Relaxed structures: Fm-3m SrF2(111) on P4/nmm PrOI(001)

6 cells of SrF2(111) on 5 of PrOI(001), with [10-1] along [100]; the film is strained by +0.5% and −3.3% in the plane and +1.4% along its normal. The learned potential PET-MAD placed the film on the substrate, for up to three pairs of terminations. DFT then relaxed up to 6 Å on each side of the interface, with the rest of the substrate held and the rest of the film rigid, and the same atoms of each slab alone.

The interface (72 F, 20 I, 20 O, 20 Pr and 36 Sr atoms), relaxed in r2SCAN+rVV10:
168
Lattice="4.1046 0 0 0 20.5232 0 0 0 50.4" pbc="T T F"
I 2.054 -0.002 6.66
I 2.054 4.103 6.66
I 2.054 8.208 6.66
I 2.054 12.312 6.66
I 2.054 16.417 6.66
Pr 0.004 2.047 8.597
Pr 0.004 6.152 8.597
Pr 0.004 10.256 8.597
Pr 0.004 14.361 8.597
Pr 0.004 18.465 8.597
O 0.004 -0.001 9.805
O 2.055 2.049 9.804
O 0.004 4.103 9.805
O 2.055 6.154 9.804
O 0.004 8.208 9.805
O 2.055 10.258 9.804
O 0.004 12.313 9.805
O 2.055 14.363 9.804
O 0.004 16.417 9.805
O 2.055 18.468 9.804
Pr 2.052 0 11.022
Pr 2.052 4.105 11.022
Pr 2.052 8.209 11.022
Pr 2.052 12.314 11.022
Pr 2.052 16.419 11.022
I 0 2.052 12.901
I 0 6.157 12.901
I 0 10.262 12.901
I 0 14.366 12.901
I 0 18.471 12.901
I 2.052 0 16.022
I 2.052 4.105 16.022
I 2.052 8.209 16.022
I 2.052 12.314 16.022
I 2.052 16.419 16.022
Pr 0 2.052 17.901
Pr 0 6.157 17.901
Pr 0 10.262 17.901
Pr 0 14.366 17.901
Pr 0 18.471 17.901
O 4.102 0 19.084
O 2.053 2.053 19.085
O 0.003 4.104 19.082
O 2.055 6.157 19.084
O 4.103 8.21 19.086
O 2.048 10.261 19.083
O 0 12.313 19.084
O 2.058 14.366 19.081
O 0.002 16.42 19.082
O 2.049 18.472 19.084
Pr 2.05 0.002 20.268
Pr 2.055 4.104 20.267
Pr 2.051 8.207 20.265
Pr 2.052 12.313 20.263
Pr 2.055 16.421 20.263
I 0.07 14.378 22.143
I 0.007 2.054 22.166
I 0.036 6.14 22.158
I 4.04 10.254 22.161
I 4.059 18.484 22.161
F 3.221 0.366 25.143
F 1.201 3.813 25.126
F 3.215 7.252 25.189
F 1.212 10.651 25.214
F 3.207 14.047 25.235
F 1.208 17.452 25.169
Sr 1.179 1.509 25.972
Sr 3.243 4.934 25.982
Sr 1.177 8.354 26.025
Sr 3.247 11.762 26.04
Sr 1.173 15.181 26.031
Sr 3.246 18.602 25.989
F 3.237 2.631 26.848
F 1.184 6.044 26.866
F 3.238 9.466 26.897
F 1.185 12.883 26.901
F 3.234 16.314 26.885
F 1.187 19.732 26.855
F 1.184 1.537 28.476
F 3.237 4.953 28.482
F 1.184 8.371 28.506
F 3.237 11.794 28.516
F 1.183 15.219 28.509
F 3.238 18.642 28.488
Sr 3.236 2.654 29.352
Sr 1.185 6.072 29.36
Sr 3.236 9.495 29.374
Sr 1.185 12.918 29.374
Sr 3.236 16.341 29.367
Sr 1.185 19.759 29.354
F 3.237 0.355 30.221
F 1.184 3.776 30.221
F 3.237 7.196 30.221
F 1.184 10.617 30.221
F 3.237 14.037 30.221
F 1.184 17.458 30.221
F 3.237 2.677 31.877
F 1.185 6.098 31.877
F 3.237 9.518 31.877
F 1.185 12.939 31.877
F 3.237 16.36 31.877
F 1.185 19.78 31.877
Sr 3.237 0.377 32.739
Sr 1.185 3.797 32.739
Sr 3.237 7.218 32.739
Sr 1.185 10.638 32.739
Sr 3.237 14.059 32.739
Sr 1.185 17.479 32.739
F 1.184 1.495 33.601
F 3.237 4.916 33.601
F 1.184 8.336 33.601
F 3.237 11.757 33.601
F 1.184 15.177 33.601
F 3.237 18.598 33.601
F 3.237 0.397 35.257
F 1.185 3.818 35.257
F 3.237 7.238 35.257
F 1.185 10.659 35.257
F 3.237 14.079 35.257
F 1.185 17.5 35.257
Sr 1.185 1.517 36.12
Sr 3.237 4.937 36.12
Sr 1.185 8.358 36.12
Sr 3.237 11.778 36.12
Sr 1.185 15.199 36.12
Sr 3.237 18.619 36.12
F 3.237 2.635 36.981
F 1.184 6.056 36.981
F 3.237 9.476 36.981
F 1.184 12.897 36.981
F 3.237 16.317 36.981
F 1.184 19.738 36.981
F 1.185 1.537 38.637
F 3.237 4.958 38.637
F 1.185 8.378 38.637
F 3.237 11.799 38.637
F 1.185 15.219 38.637
F 3.237 18.64 38.637
Sr 3.235 2.656 39.502
Sr 1.182 6.077 39.502
Sr 3.235 9.497 39.502
Sr 1.182 12.918 39.502
Sr 3.235 16.338 39.502
Sr 1.182 19.759 39.502
F 3.238 0.355 40.369
F 1.185 3.775 40.369
F 3.238 7.196 40.369
F 1.185 10.616 40.369
F 3.238 14.037 40.369
F 1.185 17.457 40.369
F 3.24 2.683 41.994
F 1.187 6.103 41.994
F 3.24 9.524 41.994
F 1.187 12.944 41.994
F 3.24 16.365 41.994
F 1.187 19.785 41.994
Sr 3.239 0.382 42.864
Sr 1.186 3.803 42.864
Sr 3.239 7.223 42.864
Sr 1.186 10.644 42.864
Sr 3.239 14.065 42.864
Sr 1.186 17.485 42.864
F 1.188 1.511 43.716
F 3.24 4.931 43.716
F 1.188 8.352 43.716
F 3.24 11.772 43.716
F 1.188 15.193 43.716
F 3.24 18.613 43.716

The strained slab of Fm-3m SrF2(111) alone (72 F and 36 Sr atoms), relaxed in r2SCAN+rVV10:
108
Lattice="4.1046 0 0 0 20.5232 0 0 0 32" pbc="T T F"
F 3.237 0.377 6.712
F 1.185 3.798 6.712
F 3.237 7.218 6.712
F 1.185 10.639 6.712
F 3.237 14.059 6.712
F 1.185 17.48 6.712
Sr 1.183 1.505 7.565
Sr 3.235 4.926 7.565
Sr 1.183 8.346 7.565
Sr 3.235 11.767 7.565
Sr 1.183 15.187 7.565
Sr 3.235 18.608 7.565
F 3.237 2.627 8.436
F 1.184 6.047 8.436
F 3.237 9.468 8.436
F 1.184 12.888 8.436
F 3.237 16.309 8.436
F 1.184 19.729 8.436
F 1.184 1.538 10.059
F 3.236 4.958 10.059
F 1.184 8.379 10.059
F 3.236 11.8 10.059
F 1.184 15.22 10.059
F 3.236 18.641 10.059
Sr 3.235 2.656 10.928
Sr 1.182 6.077 10.928
Sr 3.235 9.497 10.928
Sr 1.182 12.918 10.928
Sr 3.235 16.338 10.928
Sr 1.182 19.759 10.928
F 3.235 0.355 11.793
F 1.182 3.775 11.793
F 3.235 7.196 11.793
F 1.182 10.616 11.793
F 3.235 14.037 11.793
F 1.182 17.457 11.793
F 3.235 2.677 13.449
F 1.183 6.098 13.449
F 3.235 9.518 13.449
F 1.183 12.939 13.449
F 3.235 16.359 13.449
F 1.183 19.78 13.449
Sr 3.235 0.376 14.312
Sr 1.183 3.797 14.312
Sr 3.235 7.217 14.312
Sr 1.183 10.638 14.312
Sr 3.235 14.058 14.312
Sr 1.183 17.479 14.312
F 1.182 1.495 15.173
F 3.235 4.915 15.173
F 1.182 8.336 15.173
F 3.235 11.756 15.173
F 1.182 15.177 15.173
F 3.235 18.598 15.173
F 3.235 0.397 16.829
F 1.183 3.817 16.829
F 3.235 7.238 16.829
F 1.183 10.658 16.829
F 3.235 14.079 16.829
F 1.183 17.499 16.829
Sr 1.183 1.516 17.692
Sr 3.235 4.937 17.692
Sr 1.183 8.357 17.692
Sr 3.235 11.778 17.692
Sr 1.183 15.198 17.692
Sr 3.235 18.619 17.692
F 3.235 2.635 18.553
F 1.182 6.056 18.553
F 3.235 9.476 18.553
F 1.182 12.897 18.553
F 3.235 16.317 18.553
F 1.182 19.738 18.553
F 1.183 1.537 20.21
F 3.235 4.957 20.21
F 1.183 8.378 20.21
F 3.235 11.798 20.21
F 1.183 15.219 20.21
F 3.235 18.64 20.21
Sr 3.233 2.656 21.075
Sr 1.181 6.076 21.075
Sr 3.233 9.497 21.075
Sr 1.181 12.917 21.075
Sr 3.233 16.338 21.075
Sr 1.181 19.758 21.075
F 3.236 0.354 21.941
F 1.183 3.775 21.941
F 3.236 7.195 21.941
F 1.183 10.616 21.941
F 3.236 14.036 21.941
F 1.183 17.457 21.941
F 3.238 2.682 23.566
F 1.185 6.103 23.566
F 3.238 9.523 23.566
F 1.185 12.944 23.566
F 3.238 16.364 23.566
F 1.185 19.785 23.566
Sr 3.237 0.382 24.436
Sr 1.184 3.803 24.436
Sr 3.237 7.223 24.436
Sr 1.184 10.644 24.436
Sr 3.237 14.064 24.436
Sr 1.184 17.485 24.436
F 1.186 1.51 25.288
F 3.238 4.931 25.288
F 1.186 8.351 25.288
F 3.238 11.772 25.288
F 1.186 15.193 25.288
F 3.238 18.613 25.288
